Relaxed structures from a DFT study of Al at the coincidence interface of Ru(0001) with Ti-terminated TiN(111)

They can include metastable forms and reference structures, such as a clean host or a free molecule. Learned potentials proposed many of the starting structures, and made any amorphous part.

A periodic cell (AlN39Ru95Ti52), relaxed in r2SCAN with the first 42 atoms held:
187
Lattice="10.8172 0 0 -5.4086 9.368 0 5.4086 -3.1227 22.3658" pbc="T T T"
N 11.245 -1.65 18.346
N 12.058 1.209 18.323
N 4.123 1.935 18.346
N 9.988 3.342 18.346
N 8.332 -2.351 18.398
N 14.12 -0.964 18.357
N 6.186 -0.238 18.398
N 9.146 0.509 18.357
N 7.038 2.648 18.37
N 2.091 4.081 18.357
N 4.997 4.837 18.37
N 7.913 5.509 18.37
N 0.021 6.216 18.398
Ti 4.906 -1.505 19.528
Ti 7.875 -0.608 19.528
Ti 10.822 0.037 19.503
Ti 2.873 0.724 19.503
Ti 5.772 1.468 19.542
Ti 11.661 2.865 19.503
Ti 6.649 4.332 19.535
Ti 9.567 5.004 19.542
Ti 1.758 5.74 19.528
Ti 4.608 6.523 19.542
Ti 12.869 -2.195 19.551
Ti 8.705 2.208 19.551
Ti 3.782 3.613 19.551
Ru 5.323 3.512 21.736
Ru 8.022 3.593 21.736
Ru 6.603 5.89 21.736
Ru 10.685 -1.152 21.754
Ru 13.416 -1.059 21.762
Ru 3.972 1.2 21.754
Ru 6.758 1.179 21.762
Ru 9.415 1.167 21.762
Ru 12.058 1.209 21.77
Ru 2.526 3.518 21.762
Ru 10.7 3.578 21.754
Ru 3.865 5.813 21.762
Ru 9.325 6.002 21.762
Ru 8.022 -1.197 21.864
Ru 5.342 -1.083 21.864
Ru 1.175 5.907 21.864
Ru 5.277 0.408 1.534
Ru 7.975 0.437 1.529
Ru 3.951 2.762 1.547
Ru 6.637 2.765 1.517
Ru -0.084 5.106 1.533
Ru 2.612 5.132 1.541
Ru 5.296 5.128 1.524
Ru 8.01 5.105 1.53
Ru -1.457 7.426 1.528
Ru 1.238 7.455 1.502
Ru 3.937 7.48 1.535
Ru 2.589 0.401 1.581
Ru 10.683 0.445 1.594
Ru 1.264 2.783 1.586
Ru 9.358 2.783 1.551
Ru 6.633 7.453 1.553
Ru 6.639 -0.357 3.65
Ru 9.329 -0.344 3.649
Ru 5.3 1.979 3.65
Ru 7.99 1.993 3.642
Ru -1.461 4.343 3.649
Ru 3.945 4.33 3.638
Ru 6.652 4.326 3.635
Ru -2.814 6.666 3.637
Ru -0.106 6.673 3.646
Ru 2.583 6.681 3.639
Ru 1.23 -0.357 3.665
Ru 3.952 -0.372 3.654
Ru -0.117 2.001 3.675
Ru 2.604 1.985 3.671
Ru 1.254 4.35 3.658
Ru 5.282 6.673 3.669
Ru 2.591 0.415 5.794
Ru 5.298 0.426 5.824
Ru 7.992 0.442 5.818
Ru 10.691 0.433 5.798
Ru 1.246 2.78 5.794
Ru 3.957 2.771 5.817
Ru 6.65 2.779 5.82
Ru 9.338 2.792 5.807
Ru -0.115 5.121 5.817
Ru 2.605 5.117 5.826
Ru 5.294 5.104 5.779
Ru 7.987 5.12 5.823
Ru -1.475 7.444 5.819
Ru 6.634 7.444 5.775
Ru 1.238 7.451 5.824
Ru 3.934 7.455 5.779
Ru 3.928 -0.363 7.916
Ru 12.019 -0.357 7.887
Ru 6.651 -0.349 7.943
Ru 9.344 -0.332 7.921
Ru 2.603 1.966 7.883
Ru 5.311 1.981 7.937
Ru 8.011 2.014 7.929
Ru 10.702 2.02 7.879
Ru 1.248 4.338 7.917
Ru 3.94 4.296 7.944
Ru 9.34 4.359 7.93
Ru -0.132 6.682 7.941
Ru 7.966 6.668 7.938
Ru 6.652 4.326 7.958
Al 5.241 6.638 7.969
Ru 2.587 6.66 7.957
Ru 2.525 0.37 9.972
Ru 10.664 0.507 9.977
Ru 1.293 2.761 9.969
Ru 5.273 0.353 10.075
Ru 8.005 0.464 10.06
Ru 3.954 2.65 10.069
Ru 6.684 2.765 10.088
Ru 9.43 2.853 10.072
Ru -0.054 5.146 10.073
Ru 2.588 5.085 10.073
Ru 7.971 5.137 10.096
Ru 6.482 7.448 10.091
Ru -1.503 7.459 10.073
Ru 1.213 7.455 10.053
Ru 5.28 5.046 10.173
Ru 3.837 7.534 10.16
Ti 5.015 -1.431 12.326
Ti 7.897 -0.752 12.326
Ti 10.835 -0.097 12.312
Ti 2.989 0.802 12.305
Ti 5.842 1.487 12.282
Ti 8.691 2.143 12.29
Ti 0.725 2.92 12.307
Ti 3.734 3.66 12.293
Ti 6.638 4.333 12.302
Ti 9.516 5.051 12.284
Ti 1.639 5.797 12.331
Ti 4.599 6.45 12.276
Ti 7.52 7.208 12.272
N 12.522 -0.467 13.436
N 10.374 1.645 13.437
N 2.462 2.445 13.436
N 9.564 -1.214 13.489
N 4.589 0.256 13.477
N 7.465 0.945 13.485
N 5.386 3.152 13.464
N 8.303 3.826 13.465
N 0.39 4.581 13.476
N 3.313 5.319 13.49
N 6.266 6.016 13.471
N -1.644 6.729 13.486
N 1.243 7.453 13.506
Ti 12.06 1.209 14.635
Ti 11.24 -1.674 14.674
Ti 3.327 -0.954 14.663
Ti 6.225 -0.238 14.677
Ti 9.142 0.488 14.67
Ti 4.149 1.94 14.673
Ti 7.05 2.641 14.678
Ti 9.972 3.36 14.671
Ti 2.067 4.092 14.666
Ti 4.984 4.828 14.681
Ti 7.919 5.525 14.673
Ti 0.005 6.245 14.681
Ti 2.908 6.984 14.685
N 12.903 -2.158 15.91
N 4.987 -1.437 15.934
N 7.894 -0.711 15.935
N 10.815 0.006 15.899
N 2.905 0.731 15.899
N 5.807 1.452 15.923
N 8.721 2.163 15.912
N 11.639 2.887 15.899
N 3.735 3.621 15.912
N 6.65 4.332 15.917
N 9.565 5.041 15.922
N 1.66 5.775 15.936
N 4.579 6.501 15.924
Ti 6.649 -1.913 17.199
Ti 9.564 -1.189 17.168
Ti 12.486 -0.47 17.153
Ti 4.564 0.248 17.167
Ti 7.47 0.969 17.161
Ti 10.392 1.678 17.151
Ti 2.482 2.419 17.153
Ti 5.385 3.138 17.16
Ti 8.314 3.831 17.156
Ti 0.412 4.569 17.168
Ti 3.329 5.301 17.162
Ti 6.25 6.022 17.156
Ti 9.151 6.722 17.162

A periodic cell (AlN39Ru95Ti52), relaxed in r2SCAN with the first 42 atoms held:
187
Lattice="10.8172 0 0 -5.4086 9.368 0 5.4086 -3.1227 22.3658" pbc="T T T"
N 11.245 -1.65 18.346
N 12.058 1.209 18.323
N 4.123 1.935 18.346
N 9.988 3.342 18.346
N 8.332 -2.351 18.398
N 14.12 -0.964 18.357
N 6.186 -0.238 18.398
N 9.146 0.509 18.357
N 7.038 2.648 18.37
N 2.091 4.081 18.357
N 4.997 4.837 18.37
N 7.913 5.509 18.37
N 0.021 6.216 18.398
Ti 4.906 -1.505 19.528
Ti 7.875 -0.608 19.528
Ti 10.822 0.037 19.503
Ti 2.873 0.724 19.503
Ti 5.772 1.468 19.542
Ti 11.661 2.865 19.503
Ti 6.649 4.332 19.535
Ti 9.567 5.004 19.542
Ti 1.758 5.74 19.528
Ti 4.608 6.523 19.542
Ti 12.869 -2.195 19.551
Ti 8.705 2.208 19.551
Ti 3.782 3.613 19.551
Ru 5.323 3.512 21.736
Ru 8.022 3.593 21.736
Ru 6.603 5.89 21.736
Ru 10.685 -1.152 21.754
Ru 13.416 -1.059 21.762
Ru 3.972 1.2 21.754
Ru 6.758 1.179 21.762
Ru 9.415 1.167 21.762
Ru 12.058 1.209 21.77
Ru 2.526 3.518 21.762
Ru 10.7 3.578 21.754
Ru 3.865 5.813 21.762
Ru 9.325 6.002 21.762
Ru 8.022 -1.197 21.864
Ru 5.342 -1.083 21.864
Ru 1.175 5.907 21.864
Ru 5.276 0.406 1.53
Ru 7.973 0.437 1.527
Ru 6.637 2.769 1.525
Ru -0.084 5.108 1.529
Ru 2.611 5.133 1.527
Ru 5.299 5.124 1.525
Ru 8.006 5.104 1.526
Ru -1.46 7.428 1.528
Ru 1.238 7.456 1.506
Ru 3.933 7.483 1.531
Ru 2.587 0.402 1.585
Ru 10.683 0.447 1.586
Ru 1.264 2.781 1.585
Ru 3.95 2.762 1.555
Ru 9.356 2.783 1.556
Ru 6.636 7.454 1.556
Ru 6.641 -0.358 3.65
Ru 5.296 1.977 3.64
Ru 7.996 1.99 3.637
Ru -1.457 4.341 3.64
Ru 3.942 4.335 3.637
Ru -2.818 6.673 3.639
Ru -0.107 6.674 3.649
Ru 2.587 6.682 3.649
Ru 5.281 6.679 3.64
Ru 1.229 -0.362 3.674
Ru 3.95 -0.373 3.652
Ru 9.327 -0.348 3.651
Ru -0.12 2.004 3.673
Ru 2.604 1.988 3.672
Ru 6.645 4.333 3.663
Ru 1.252 4.351 3.652
Ru 2.589 0.417 5.791
Ru 5.294 0.429 5.822
Ru 7.989 0.442 5.821
Ru 10.686 0.436 5.791
Ru 1.247 2.781 5.79
Ru 3.963 2.772 5.816
Ru 6.647 2.774 5.779
Ru 9.338 2.793 5.816
Ru -0.118 5.119 5.82
Ru 2.6 5.115 5.82
Ru 5.291 5.112 5.78
Ru 7.993 5.116 5.781
Ru -1.476 7.445 5.821
Ru 6.631 7.438 5.816
Ru 1.236 7.457 5.825
Ru 3.936 7.455 5.822
Ru 3.932 -0.363 7.914
Ru 12.024 -0.361 7.882
Ru 6.649 -0.344 7.944
Ru 9.337 -0.339 7.915
Ru 2.609 1.976 7.88
Ru 5.305 1.984 7.936
Ru 8.018 2.013 7.939
Ru 10.703 2.021 7.88
Ru 1.248 4.337 7.911
Ru 3.945 4.306 7.937
Ru 9.349 4.352 7.936
Ru -0.126 6.681 7.942
Ru 2.586 6.667 7.943
Ru 5.276 6.668 7.937
Ru 7.965 6.686 7.94
Al 6.643 4.334 7.987
Ru 2.538 0.386 9.97
Ru 10.675 0.495 9.971
Ru 1.296 2.762 9.966
Ru 5.272 0.35 10.065
Ru 8.012 0.446 10.068
Ru 3.957 2.664 10.07
Ru 9.431 2.849 10.072
Ru -0.04 5.144 10.065
Ru 2.587 5.089 10.067
Ru -1.496 7.47 10.069
Ru 1.233 7.459 10.065
Ru 3.873 7.512 10.066
Ru 6.535 7.493 10.072
Ru 6.679 2.764 10.163
Ru 5.262 5.087 10.16
Ru 7.985 5.155 10.161
Ti 5.018 -1.425 12.326
Ti 7.895 -0.746 12.327
Ti 10.836 -0.098 12.307
Ti 2.99 0.796 12.306
Ti 5.855 1.505 12.272
Ti 8.697 2.14 12.3
Ti 0.728 2.921 12.308
Ti 3.737 3.656 12.301
Ti 6.654 4.332 12.291
Ti 9.501 5.051 12.274
Ti 1.636 5.794 12.326
Ti 4.605 6.436 12.272
Ti 7.526 7.196 12.3
N 12.522 -0.467 13.437
N 10.381 1.645 13.437
N 2.464 2.443 13.437
N 9.563 -1.215 13.477
N 4.591 0.256 13.477
N 7.468 0.945 13.486
N 5.39 3.151 13.474
N 8.304 3.827 13.474
N 0.394 4.581 13.476
N 3.312 5.317 13.486
N 6.26 6.013 13.473
N -1.642 6.728 13.486
N 1.244 7.454 13.506
Ti 12.061 1.208 14.635
Ti 11.235 -1.673 14.672
Ti 3.327 -0.956 14.668
Ti 6.226 -0.236 14.678
Ti 9.146 0.485 14.668
Ti 4.15 1.934 14.671
Ti 7.052 2.637 14.681
Ti 9.977 3.362 14.671
Ti 2.074 4.094 14.668
Ti 4.983 4.83 14.681
Ti 7.917 5.525 14.681
Ti 0.001 6.245 14.678
Ti 2.91 6.982 14.679
N 12.902 -2.158 15.913
N 4.987 -1.438 15.935
N 7.895 -0.712 15.934
N 10.815 0.005 15.9
N 2.906 0.732 15.9
N 5.808 1.45 15.923
N 8.723 2.162 15.912
N 11.64 2.887 15.899
N 3.736 3.621 15.912
N 6.651 4.331 15.918
N 9.567 5.041 15.923
N 1.661 5.774 15.935
N 4.578 6.501 15.923
Ti 6.65 -1.914 17.197
Ti 9.563 -1.19 17.166
Ti 12.486 -0.47 17.152
Ti 4.565 0.247 17.166
Ti 7.471 0.969 17.164
Ti 10.392 1.677 17.152
Ti 2.481 2.419 17.153
Ti 5.385 3.139 17.157
Ti 8.315 3.831 17.157
Ti 0.412 4.569 17.167
Ti 3.329 5.302 17.163
Ti 6.251 6.023 17.157
Ti 9.152 6.722 17.164

A periodic cell (AlN39Ru95Ti52), relaxed in r2SCAN with the first 42 atoms held:
187
Lattice="10.8172 0 0 -5.4086 9.368 0 5.4086 -3.1227 22.3658" pbc="T T T"
N 11.245 -1.65 18.346
N 12.058 1.209 18.323
N 4.123 1.935 18.346
N 9.988 3.342 18.346
N 8.332 -2.351 18.398
N 14.12 -0.964 18.357
N 6.186 -0.238 18.398
N 9.146 0.509 18.357
N 7.038 2.648 18.37
N 2.091 4.081 18.357
N 4.997 4.837 18.37
N 7.913 5.509 18.37
N 0.021 6.216 18.398
Ti 4.906 -1.505 19.528
Ti 7.875 -0.608 19.528
Ti 10.822 0.037 19.503
Ti 2.873 0.724 19.503
Ti 5.772 1.468 19.542
Ti 11.661 2.865 19.503
Ti 6.649 4.332 19.535
Ti 9.567 5.004 19.542
Ti 1.758 5.74 19.528
Ti 4.608 6.523 19.542
Ti 12.869 -2.195 19.551
Ti 8.705 2.208 19.551
Ti 3.782 3.613 19.551
Ru 5.323 3.512 21.736
Ru 8.022 3.593 21.736
Ru 6.603 5.89 21.736
Ru 10.685 -1.152 21.754
Ru 13.416 -1.059 21.762
Ru 3.972 1.2 21.754
Ru 6.758 1.179 21.762
Ru 9.415 1.167 21.762
Ru 12.058 1.209 21.77
Ru 2.526 3.518 21.762
Ru 10.7 3.578 21.754
Ru 3.865 5.813 21.762
Ru 9.325 6.002 21.762
Ru 8.022 -1.197 21.864
Ru 5.342 -1.083 21.864
Ru 1.175 5.907 21.864
Ru 5.272 0.41 1.53
Ru 7.968 0.44 1.529
Ru 3.945 2.768 1.547
Ru 6.633 2.77 1.522
Ru 9.351 2.786 1.548
Ru -0.089 5.112 1.534
Ru 2.604 5.136 1.533
Ru 5.291 5.129 1.519
Ru 8.004 5.109 1.521
Ru -1.466 7.433 1.54
Ru 1.233 7.457 1.507
Ru 3.929 7.487 1.541
Ru 2.579 0.403 1.589
Ru 10.679 0.447 1.589
Ru 1.26 2.786 1.591
Ru 6.629 7.458 1.554
Ru 3.946 -0.368 3.645
Ru 6.631 -0.35 3.648
Ru 9.313 -0.345 3.65
Ru 5.293 1.987 3.645
Ru 7.981 2 3.647
Ru -1.472 4.348 3.646
Ru 3.939 4.342 3.645
Ru 6.636 4.336 3.648
Ru -2.824 6.671 3.643
Ru 5.267 6.677 3.644
Ru 1.216 -0.354 3.694
Ru -0.129 2.016 3.665
Ru 2.594 1.999 3.665
Ru 1.241 4.353 3.659
Ru -0.119 6.681 3.652
Ru 2.58 6.69 3.651
Ru 2.578 0.434 5.764
Ru 5.28 0.435 5.822
Ru 7.978 0.442 5.827
Ru 10.667 0.445 5.762
Ru 1.228 2.788 5.795
Ru 3.946 2.779 5.809
Ru 6.635 2.787 5.822
Ru 9.328 2.802 5.812
Ru -0.136 5.132 5.817
Ru 2.586 5.125 5.815
Ru 5.279 5.119 5.821
Ru 7.976 5.128 5.821
Ru 6.616 7.447 5.774
Ru -1.494 7.464 5.828
Ru 1.22 7.466 5.822
Ru 3.924 7.466 5.831
Ru 3.915 -0.353 7.932
Al 11.982 -0.361 7.868
Ru 6.619 -0.336 7.941
Ru 9.314 -0.345 7.948
Ru 2.58 2.002 7.882
Ru 5.295 1.997 7.935
Ru 7.994 2.022 7.934
Ru 10.686 2.044 7.896
Ru 3.928 4.316 7.926
Ru 1.225 4.35 7.906
Ru 9.317 4.375 7.928
Ru -0.153 6.698 7.941
Ru 2.563 6.677 7.944
Ru 7.958 6.694 7.94
Ru 6.622 4.345 7.964
Ru 5.24 6.649 7.957
Ru 2.411 0.368 9.972
Ru 10.61 0.551 10.034
Ru 1.269 2.792 9.964
Ru 5.254 0.378 10.065
Ru 7.939 0.448 10.068
Ru 3.931 2.681 10.059
Ru 6.666 2.79 10.101
Ru 9.392 2.888 10.063
Ru 2.563 5.098 10.076
Ru 5.238 5.06 10.097
Ru -0.079 5.166 10.072
Ru 7.943 5.169 10.094
Ru -1.52 7.481 10.093
Ru 1.205 7.476 10.068
Ru 3.834 7.501 10.08
Ru 6.502 7.518 10.118
Ti 5.023 -1.439 12.331
Ti 7.904 -0.755 12.336
Ti 10.866 -0.11 12.305
Ti 3.015 0.787 12.266
Ti 5.855 1.48 12.281
Ti 8.714 2.12 12.282
Ti 0.748 2.908 12.31
Ti 3.747 3.654 12.294
Ti 6.664 4.32 12.301
Ti 9.525 5.045 12.285
Ti 1.646 5.794 12.328
Ti 4.604 6.45 12.283
Ti 7.523 7.183 12.285
N 12.543 -0.474 13.443
N 10.394 1.638 13.441
N 2.479 2.432 13.43
N 9.577 -1.218 13.478
N 4.598 0.251 13.478
N 7.478 0.937 13.486
N 5.396 3.145 13.464
N 8.312 3.814 13.461
N 0.397 4.574 13.474
N 3.319 5.314 13.487
N 6.267 6.006 13.463
N -1.635 6.721 13.489
N 1.252 7.45 13.511
Ti 12.076 1.203 14.634
Ti 11.245 -1.683 14.675
Ti 3.338 -0.958 14.663
Ti 6.235 -0.24 14.682
Ti 9.157 0.479 14.664
Ti 4.16 1.935 14.668
Ti 7.06 2.632 14.673
Ti 9.977 3.358 14.671
Ti 2.077 4.092 14.664
Ti 4.992 4.824 14.679
Ti 7.92 5.518 14.678
Ti 0.012 6.239 14.683
Ti 2.915 6.978 14.684
N 12.908 -2.163 15.911
N 4.992 -1.441 15.935
N 7.9 -0.715 15.935
N 10.822 0.003 15.898
N 2.912 0.728 15.896
N 5.813 1.449 15.922
N 8.727 2.158 15.91
N 11.646 2.883 15.895
N 3.74 3.617 15.91
N 6.655 4.327 15.916
N 9.57 5.036 15.922
N 1.666 5.771 15.936
N 4.584 6.497 15.924
Ti 6.651 -1.915 17.199
Ti 9.566 -1.19 17.167
Ti 12.487 -0.472 17.15
Ti 4.566 0.246 17.167
Ti 7.473 0.969 17.162
Ti 10.394 1.676 17.15
Ti 2.485 2.417 17.152
Ti 5.389 3.137 17.157
Ti 8.317 3.83 17.156
Ti 0.415 4.565 17.168
Ti 3.331 5.299 17.161
Ti 6.253 6.021 17.158
Ti 9.154 6.719 17.162

A periodic cell (N39Ru96Ti52), relaxed in r2SCAN with the first 42 atoms held:
187
Lattice="10.8172 0 0 -5.4086 9.368 0 5.4086 -3.1227 22.3658" pbc="T T T"
N 11.245 -1.65 18.346
N 12.058 1.209 18.323
N 4.123 1.935 18.346
N 9.988 3.342 18.346
N 8.332 -2.351 18.398
N 14.12 -0.964 18.357
N 6.186 -0.238 18.398
N 9.146 0.509 18.357
N 7.038 2.648 18.37
N 2.091 4.081 18.357
N 4.997 4.837 18.37
N 7.913 5.509 18.37
N 0.021 6.216 18.398
Ti 4.906 -1.505 19.528
Ti 7.875 -0.608 19.528
Ti 10.822 0.037 19.503
Ti 2.873 0.724 19.503
Ti 5.772 1.468 19.542
Ti 11.661 2.865 19.503
Ti 6.649 4.332 19.535
Ti 9.567 5.004 19.542
Ti 1.758 5.74 19.528
Ti 4.608 6.523 19.542
Ti 12.869 -2.195 19.551
Ti 8.705 2.208 19.551
Ti 3.782 3.613 19.551
Ru 5.323 3.512 21.736
Ru 8.022 3.593 21.736
Ru 6.603 5.89 21.736
Ru 10.685 -1.152 21.754
Ru 13.416 -1.059 21.762
Ru 3.972 1.2 21.754
Ru 6.758 1.179 21.762
Ru 9.415 1.167 21.762
Ru 12.058 1.209 21.77
Ru 2.526 3.518 21.762
Ru 10.7 3.578 21.754
Ru 3.865 5.813 21.762
Ru 9.325 6.002 21.762
Ru 8.022 -1.197 21.864
Ru 5.342 -1.083 21.864
Ru 1.175 5.907 21.864
Ru 5.276 0.406 1.533
Ru 7.973 0.436 1.532
Ru 6.637 2.766 1.522
Ru -0.085 5.107 1.532
Ru 2.611 5.131 1.532
Ru 5.296 5.124 1.522
Ru 8.008 5.105 1.523
Ru -1.46 7.427 1.532
Ru 1.238 7.455 1.504
Ru 3.933 7.482 1.534
Ru 2.587 0.4 1.585
Ru 10.681 0.445 1.586
Ru 1.264 2.782 1.585
Ru 3.95 2.762 1.55
Ru 9.356 2.782 1.551
Ru 6.635 7.453 1.551
Ru 6.64 -0.359 3.647
Ru 5.299 1.979 3.646
Ru 7.991 1.993 3.644
Ru -1.462 4.342 3.647
Ru 3.947 4.335 3.645
Ru 6.645 4.331 3.643
Ru -2.82 6.666 3.645
Ru -0.107 6.672 3.647
Ru 2.586 6.681 3.646
Ru 5.281 6.673 3.647
Ru 1.227 -0.362 3.673
Ru 3.949 -0.373 3.654
Ru 9.327 -0.35 3.653
Ru -0.119 2.001 3.672
Ru 2.602 1.985 3.672
Ru 1.25 4.348 3.654
Ru 2.589 0.416 5.793
Ru 5.297 0.425 5.822
Ru 7.988 0.439 5.82
Ru 10.686 0.432 5.794
Ru 1.243 2.78 5.792
Ru 3.96 2.768 5.812
Ru 6.648 2.777 5.819
Ru 9.339 2.792 5.811
Ru -0.118 5.12 5.82
Ru 2.598 5.113 5.818
Ru 5.293 5.105 5.82
Ru 7.987 5.114 5.818
Ru -1.476 7.445 5.819
Ru 6.629 7.438 5.811
Ru 1.235 7.455 5.822
Ru 3.932 7.451 5.821
Ru 3.931 -0.363 7.915
Ru 12.023 -0.364 7.881
Ru 6.651 -0.348 7.944
Ru 9.338 -0.344 7.917
Ru 2.607 1.973 7.879
Ru 5.315 1.982 7.934
Ru 8.012 2.012 7.933
Ru 10.7 2.018 7.88
Ru 1.245 4.333 7.913
Ru 3.947 4.304 7.932
Ru 9.34 4.359 7.933
Ru -0.129 6.681 7.943
Ru 2.583 6.662 7.943
Ru 5.269 6.655 7.935
Ru 7.964 6.679 7.934
Ru 6.642 4.332 7.961
Ru 2.534 0.381 9.968
Ru 10.674 0.495 9.968
Ru 1.295 2.757 9.963
Ru 5.28 0.354 10.07
Ru 8.011 0.447 10.076
Ru 3.963 2.66 10.069
Ru 6.685 2.775 10.096
Ru 9.427 2.853 10.071
Ru -0.052 5.145 10.07
Ru 2.588 5.085 10.076
Ru 5.268 5.069 10.095
Ru 7.966 5.152 10.096
Ru -1.5 7.465 10.077
Ru 1.232 7.455 10.062
Ru 3.872 7.497 10.071
Ru 6.53 7.486 10.071
Ti 5.018 -1.431 12.329
Ti 7.889 -0.744 12.33
Ti 10.836 -0.099 12.304
Ti 2.989 0.798 12.304
Ti 5.842 1.488 12.282
Ti 8.694 2.139 12.291
Ti 0.727 2.922 12.304
Ti 3.736 3.659 12.291
Ti 6.652 4.331 12.299
Ti 9.518 5.05 12.283
Ti 1.639 5.797 12.329
Ti 4.597 6.455 12.282
Ti 7.527 7.195 12.291
N 12.523 -0.468 13.435
N 10.378 1.645 13.434
N 2.463 2.446 13.434
N 9.563 -1.215 13.476
N 4.59 0.257 13.478
N 7.464 0.944 13.488
N 5.388 3.152 13.464
N 8.303 3.825 13.464
N 0.391 4.581 13.477
N 3.312 5.32 13.487
N 6.262 6.014 13.464
N -1.641 6.727 13.488
N 1.243 7.454 13.511
Ti 12.06 1.208 14.634
Ti 11.238 -1.676 14.671
Ti 3.328 -0.954 14.665
Ti 6.224 -0.236 14.682
Ti 9.146 0.483 14.665
Ti 4.149 1.94 14.671
Ti 7.05 2.639 14.677
Ti 9.971 3.361 14.671
Ti 2.071 4.094 14.664
Ti 4.985 4.83 14.677
Ti 7.914 5.523 14.676
Ti 0.002 6.244 14.681
Ti 2.909 6.984 14.682
N 12.902 -2.158 15.911
N 4.987 -1.438 15.936
N 7.894 -0.712 15.935
N 10.815 0.006 15.898
N 2.905 0.732 15.898
N 5.807 1.452 15.923
N 8.721 2.162 15.91
N 11.64 2.887 15.897
N 3.735 3.622 15.91
N 6.65 4.331 15.917
N 9.565 5.04 15.923
N 1.661 5.775 15.936
N 4.58 6.5 15.923
Ti 6.65 -1.914 17.199
Ti 9.564 -1.189 17.167
Ti 12.485 -0.47 17.151
Ti 4.564 0.247 17.168
Ti 7.471 0.97 17.162
Ti 10.391 1.678 17.151
Ti 2.481 2.418 17.152
Ti 5.386 3.139 17.158
Ti 8.315 3.832 17.157
Ti 0.412 4.568 17.168
Ti 3.329 5.301 17.162
Ti 6.25 6.023 17.157
Ti 9.151 6.722 17.162
